Relaxed structures: Pt3Sn(111) on Sr-ended SrSnO3(010) (orthorhombic perovskite structure)

The metal film is strained to fit the substrate, and the learned potential PET-MAD placed it. DFT then relaxed the substrate's upper half and the film's two nearest planes, with the rest of the film rigid.

The strained film alone (60 Pt and 20 Sn atoms), relaxed in r2SCAN+rVV10:
80
Lattice="5.7032 0 0 0 22.8528 0 0 0 35.6529" pbc="T T F"
Sn 3.062 3.515 22.14
Sn 3.122 8.121 22.627
Sn 0.236 12.688 22.633
Pt 1.639 1.295 22.743
Sn 3.073 17.254 22.732
Sn 0.213 21.857 22.652
Pt 4.519 1.378 22.83
Pt 0.312 3.579 22.919
Pt 1.71 5.816 22.86
Pt 4.538 5.758 22.855
Pt 0.225 8.071 22.861
Pt 1.659 10.365 22.875
Pt 4.557 10.386 22.928
Pt 3.128 21.883 22.887
Pt 3.09 12.655 22.958
Pt 1.664 14.944 23.011
Pt 4.504 14.97 22.981
Pt 0.261 17.271 23.024
Pt 4.493 19.543 22.984
Pt 1.646 19.604 23.028
Sn 3.029 0.567 25.055
Pt 0.248 0.514 25.213
Pt 0.301 5.076 25.218
Sn 3.201 5.067 25.172
Sn 0.334 9.629 25.205
Pt 3.124 9.596 25.243
Pt 1.665 2.821 25.324
Pt 4.571 2.797 25.298
Pt 1.766 7.299 25.264
Pt 4.646 7.363 25.317
Pt 1.724 11.904 25.348
Sn 3.113 14.189 25.262
Sn 0.166 18.813 25.273
Pt 4.568 11.879 25.351
Pt 0.243 14.182 25.36
Pt 1.657 16.491 25.387
Pt 4.496 16.488 25.395
Pt 3.063 18.803 25.381
Pt 1.59 21.094 25.416
Pt 4.419 21.147 25.381
Pt 1.896 1.852 27.767
Sn 4.748 1.852 27.767
Pt 0.185 4.137 27.767
Pt 3.036 4.137 27.767
Sn 1.326 6.422 27.767
Pt 4.177 6.422 27.767
Pt 2.466 8.708 27.767
Pt 5.318 8.708 27.767
Pt 0.755 10.993 27.767
Sn 3.607 10.993 27.767
Pt 1.896 13.278 27.767
Pt 4.747 13.278 27.767
Sn 0.185 15.563 27.767
Pt 3.036 15.563 27.767
Pt 1.326 17.849 27.767
Pt 4.177 17.849 27.767
Sn 2.466 20.134 27.767
Pt 5.318 20.134 27.767
Pt 0.755 22.419 27.767
Pt 3.607 22.419 27.767
Pt 0.565 1.09 30.082
Pt 3.417 1.09 30.082
Sn 1.706 3.375 30.082
Pt 4.557 3.375 30.082
Pt 2.846 5.661 30.082
Pt 5.698 5.661 30.082
Pt 1.135 7.946 30.082
Sn 3.987 7.946 30.082
Pt 2.276 10.231 30.082
Pt 5.128 10.231 30.082
Sn 0.565 12.516 30.082
Pt 3.417 12.516 30.082
Pt 1.706 14.802 30.082
Pt 4.557 14.802 30.082
Sn 2.846 17.087 30.082
Pt 5.698 17.087 30.082
Pt 1.135 19.372 30.082
Pt 3.987 19.372 30.082
Pt 2.276 21.658 30.082
Sn 5.128 21.658 30.082

The substrate's slab alone (96 O, 32 Sn and 32 Sr atoms), relaxed in r2SCAN+rVV10:
160
Lattice="5.7032 0 0 0 22.8528 0 0 0 35.6529" pbc="T T F"
O 1.652 1.223 5.5
O 1.2 4.08 5.502
O 1.652 6.936 5.5
O 1.2 9.793 5.502
O 1.652 12.649 5.5
O 1.2 15.506 5.502
O 1.652 18.363 5.5
O 1.2 21.22 5.502
Sn 0.051 0.02 5.772
Sn 2.801 2.876 5.772
Sn 0.051 5.733 5.772
Sn 2.801 8.59 5.772
Sn 0.051 11.447 5.772
Sn 2.801 14.303 5.772
Sn 0.051 17.16 5.772
Sn 2.801 20.016 5.772
O 4.404 1.556 5.961
O 4.151 4.413 5.962
O 4.404 7.27 5.961
O 4.151 10.126 5.962
O 4.404 12.983 5.961
O 4.151 15.839 5.962
O 4.404 18.696 5.961
O 4.151 21.552 5.962
Sr 2.893 0.133 7.699
Sr 5.661 2.99 7.699
Sr 2.893 5.846 7.699
Sr 5.661 8.704 7.699
Sr 2.893 11.56 7.699
Sr 5.661 14.417 7.699
Sr 2.893 17.273 7.699
Sr 5.661 20.13 7.699
O 2.49 2.801 7.757
O 0.36 5.659 7.757
O 2.49 8.514 7.757
O 0.36 11.372 7.757
O 2.49 14.228 7.757
O 0.36 17.085 7.757
O 2.49 19.941 7.757
O 0.36 22.798 7.757
O 4.463 1.611 9.466
O 4.09 4.468 9.465
O 4.463 7.324 9.466
O 4.09 10.181 9.465
O 4.463 13.037 9.466
O 4.09 15.894 9.465
O 4.463 18.751 9.466
O 4.09 21.608 9.465
Sn 2.855 2.853 9.778
Sn 5.698 5.71 9.778
Sn 2.855 8.566 9.778
Sn 5.698 11.423 9.778
Sn 2.855 14.279 9.778
Sn 5.698 17.136 9.778
Sn 2.855 19.992 9.778
Sn 5.698 22.849 9.778
O 1.616 1.237 10.038
O 1.234 4.093 10.038
O 1.616 6.95 10.038
O 1.234 9.806 10.038
O 1.616 12.663 10.038
O 1.234 15.519 10.038
O 1.616 18.376 10.038
O 1.234 21.233 10.038
O 5.319 0.074 11.784
Sr 0.031 2.703 11.784
O 3.236 2.931 11.784
Sr 2.821 5.56 11.784
O 5.319 5.788 11.784
Sr 0.031 8.416 11.784
O 3.236 8.644 11.784
Sr 2.821 11.273 11.784
O 5.319 11.501 11.784
Sr 0.031 14.13 11.784
O 3.236 14.357 11.784
Sr 2.821 16.986 11.784
O 5.319 17.214 11.784
Sr 0.031 19.843 11.784
O 3.236 20.071 11.784
Sr 2.821 22.7 11.784
O 1.613 1.242 13.518
O 1.238 4.099 13.518
O 1.613 6.955 13.518
O 1.238 9.812 13.518
O 1.613 12.669 13.518
O 1.238 15.525 13.518
O 1.613 18.382 13.518
O 1.238 21.238 13.518
Sn 5.701 0.001 13.804
Sn 2.853 2.857 13.804
Sn 5.701 5.714 13.804
Sn 2.853 8.57 13.804
Sn 5.701 11.427 13.804
Sn 2.853 14.284 13.804
Sn 5.701 17.14 13.804
Sn 2.853 19.997 13.804
O 4.467 1.616 14.075
O 4.087 4.473 14.075
O 4.467 7.33 14.075
O 4.087 10.186 14.075
O 4.467 13.043 14.075
O 4.087 15.899 14.075
O 4.467 18.756 14.075
O 4.087 21.613 14.075
Sr 2.875 0.158 15.802
O 2.49 2.777 15.823
Sr 5.679 3.015 15.802
O 0.362 5.634 15.823
Sr 2.875 5.871 15.802
O 2.49 8.491 15.823
Sr 5.679 8.728 15.802
O 0.362 11.347 15.823
Sr 2.875 11.584 15.802
O 2.49 14.204 15.823
Sr 5.679 14.441 15.802
O 0.362 17.06 15.823
Sr 2.875 17.298 15.802
O 2.49 19.917 15.823
Sr 5.679 20.154 15.802
O 0.362 22.774 15.823
O 4.521 1.662 17.58
O 4.033 4.518 17.58
O 4.521 7.375 17.58
O 4.033 10.232 17.58
O 4.521 13.088 17.58
O 4.033 15.945 17.58
O 4.521 18.801 17.58
O 4.033 21.658 17.58
Sn 2.842 2.842 17.861
Sn 0.009 5.698 17.861
Sn 2.842 8.555 17.861
Sn 0.009 11.412 17.861
Sn 2.842 14.268 17.861
Sn 0.009 17.125 17.861
Sn 2.842 19.981 17.861
Sn 0.009 22.838 17.861
O 1.685 1.161 18.068
O 1.166 4.017 18.068
O 1.685 6.874 18.068
O 1.166 9.73 18.068
O 1.685 12.587 18.068
O 1.165 15.444 18.068
O 1.685 18.3 18.068
O 1.165 21.157 18.068
Sr 5.613 2.662 19.706
Sr 2.941 5.519 19.706
Sr 5.613 8.375 19.706
Sr 2.941 11.232 19.706
Sr 5.613 14.088 19.706
Sr 2.941 16.945 19.706
Sr 5.613 19.802 19.706
Sr 2.941 22.658 19.706
O 5.409 0.094 19.871
O 3.146 2.951 19.871
O 5.409 5.807 19.871
O 3.146 8.664 19.871
O 5.409 11.521 19.871
O 3.146 14.377 19.871
O 5.409 17.234 19.871
O 3.146 20.09 19.871

The strained film alone (60 Pt and 20 Sn atoms), relaxed in r2SCAN+rVV10:
80
Lattice="5.7032 0 0 0 22.8528 0 0 0 35.6529" pbc="T T F"
Sn 2.691 4.26 21.37
Sn 4.973 8.831 21.37
Sn 1.551 13.401 21.37
Sn 3.832 17.972 21.37
Sn 0.41 22.542 21.37
Pt 5.274 4.089 21.924
Pt 1.852 8.66 21.924
Pt 4.133 13.23 21.924
Pt 0.711 17.801 21.924
Pt 2.993 22.372 21.924
Pt 4.43 1.648 22.042
Pt 1.535 2.057 22.027
Pt 1.008 6.218 22.042
Pt 3.816 6.627 22.027
Pt 3.29 10.789 22.042
Pt 0.395 11.198 22.027
Pt 5.571 15.359 22.042
Pt 2.676 15.769 22.027
Pt 2.149 19.93 22.042
Pt 4.957 20.339 22.027
Sn 2.81 0.983 24.222
Sn 5.091 5.553 24.222
Sn 1.669 10.124 24.222
Sn 3.951 14.694 24.222
Sn 0.529 19.265 24.222
Pt 0.148 1.08 24.338
Pt 2.43 5.65 24.338
Pt 4.711 10.221 24.338
Pt 1.289 14.791 24.338
Pt 3.57 19.362 24.338
Pt 3.911 3.248 24.351
Pt 1.077 3.48 24.37
Pt 0.49 7.819 24.351
Pt 3.358 8.05 24.37
Pt 2.771 12.389 24.351
Pt 5.64 12.621 24.371
Pt 5.052 16.96 24.351
Pt 2.218 17.192 24.371
Pt 1.63 21.53 24.351
Pt 4.499 21.762 24.371
Pt 1.438 0.391 26.715
Pt 4.29 0.391 26.715
Pt 2.579 2.677 26.715
Sn 5.431 2.677 26.715
Pt 0.868 4.962 26.715
Pt 3.72 4.962 26.715
Sn 2.009 7.247 26.715
Pt 4.86 7.247 26.715
Pt 0.298 9.533 26.715
Pt 3.149 9.533 26.715
Pt 1.438 11.818 26.715
Sn 4.29 11.818 26.715
Pt 2.579 14.103 26.715
Pt 5.431 14.103 26.715
Sn 0.868 16.388 26.715
Pt 3.72 16.388 26.715
Pt 2.009 18.674 26.715
Pt 4.86 18.674 26.715
Pt 0.298 20.959 26.715
Sn 3.149 20.959 26.715
Pt 1.248 1.915 29.029
Pt 4.1 1.915 29.029
Sn 2.389 4.2 29.029
Pt 5.24 4.2 29.029
Pt 0.678 6.485 29.029
Pt 3.529 6.485 29.029
Pt 1.819 8.771 29.029
Sn 4.67 8.771 29.029
Pt 0.108 11.056 29.029
Pt 2.959 11.056 29.029
Sn 1.248 13.341 29.029
Pt 4.1 13.341 29.029
Pt 2.389 15.627 29.029
Pt 5.24 15.627 29.029
Pt 0.678 17.912 29.029
Sn 3.529 17.912 29.029
Pt 1.819 20.197 29.029
Pt 4.67 20.197 29.029
Sn 0.108 22.482 29.029
Pt 2.959 22.482 29.029
